Relaxed crystal structures

Sr2BiI (R-3m), relaxed in r2SCAN+rVV10:
{"group": "R-3m", "cell": {"a": 4.887, "c": 23.361}, "sites": [["Sr", "6c", 0, 0, 0.2613], ["Bi", "3a", 0, 0, 0], ["I", "3b", 0, 0, 0.5]]}

Ca2AsI (R-3m), relaxed in r2SCAN+rVV10:
{"group": "R-3m", "cell": {"a": 4.361, "c": 22.179}, "sites": [["Ca", "6c", 0, 0, 0.2683], ["As", "3a", 0, 0, 0], ["I", "3b", 0, 0, 0.5]]}

Ca2AsCl (R-3m), relaxed in r2SCAN+rVV10:
{"group": "R-3m", "cell": {"a": 4.247, "c": 20.066}, "sites": [["Ca", "6c", 0, 0, 0.2596], ["As", "3a", 0, 0, 0], ["Cl", "3b", 0, 0, 0.5]]}

Ba2AsI (R-3m), relaxed in r2SCAN+rVV10:
{"group": "R-3m", "cell": {"a": 4.811, "c": 24.692}, "sites": [["Ba", "6c", 0, 0, 0.2648], ["As", "3a", 0, 0, 0], ["I", "3b", 0, 0, 0.5]]}

Sr2BiF (P4/mmm), relaxed in r2SCAN+rVV10:
{"group": "P4/mmm", "cell": {"a": 5.178, "c": 4.488}, "sites": [["Sr", "2f", 0, 0.5, 0], ["Bi", "1d", 0.5, 0.5, 0.5], ["F", "1a", 0, 0, 0]]}

Ca2BiF (P21/c), relaxed in r2SCAN+rVV10:
{"group": "P2_1/c", "cell": {"a": 7.189, "b": 8.153, "c": 7.352, "beta": 103.09}, "sites": [["Ca", "4e", 0.0851, 0.4024, 0.2235], ["Ca", "4e", 0.5941, 0.2735, 0.0001], ["Bi", "4e", 0.2954, 0.059, 0.1745], ["F", "4e", 0.1291, 0.6297, 0.0648]]}

Ca2BiF (P21/c), relaxed in r2SCAN+rVV10:
{"group": "P2_1/c", "cell": {"a": 9.002, "b": 6.67, "c": 7.064, "beta": 101.93}, "sites": [["Ca", "4e", 0.0428, 0.2399, 0.8804], ["Ca", "4e", 0.3574, 0.9937, 0.2184], ["Bi", "4e", 0.2821, 0.5114, 0.188], ["F", "4e", 0.0994, 0.0449, 0.156]]}

Mg2BiI (I-42d), relaxed in r2SCAN:
{"group": "I-42d", "cell": {"a": 6.602, "c": 13.74}, "sites": [["Mg", "8d", 0.2149, 0.25, 0.125], ["Bi", "4a", 0, 0, 0], ["I", "4b", 0, 0, 0.5]]}

Ca2BiBr (R-3m), relaxed in r2SCAN+rVV10:
{"group": "R-3m", "cell": {"a": 4.597, "c": 21.124}, "sites": [["Ca", "6c", 0, 0, 0.2574], ["Bi", "3a", 0, 0, 0], ["Br", "3b", 0, 0, 0.5]]}

Ca2BiI (R-3m), relaxed in r2SCAN+rVV10:
{"group": "R-3m", "cell": {"a": 4.655, "c": 22.441}, "sites": [["Ca", "6c", 0, 0, 0.2629], ["Bi", "3a", 0, 0, 0], ["I", "3b", 0, 0, 0.5]]}

Sr2BiF (P21/c), relaxed in r2SCAN:
{"group": "P2_1/c", "cell": {"a": 9.555, "b": 7.115, "c": 7.516, "beta": 101.81}, "sites": [["Sr", "4e", 0.0439, 0.2418, 0.8804], ["Sr", "4e", 0.3596, 0.9836, 0.2182], ["Bi", "4e", 0.2801, 0.507, 0.1859], ["F", "4e", 0.1008, 0.0423, 0.1539]]}

Ca2SbI (R-3m), relaxed in r2SCAN:
{"group": "R-3m", "cell": {"a": 4.625, "c": 22.61}, "sites": [["Ca", "6c", 0, 0, 0.2647], ["Sb", "3a", 0, 0, 0], ["I", "3b", 0, 0, 0.5]]}

Ca2NF (I41/amd), relaxed in r2SCAN+rVV10:
{"group": "I4_1/amd", "origin": 1, "cell": {"a": 4.867, "c": 10.18}, "sites": [["Ca", "8e", 0, 0, 0.2308], ["N", "4a", 0, 0, 0], ["F", "4b", 0, 0, 0.5]]}
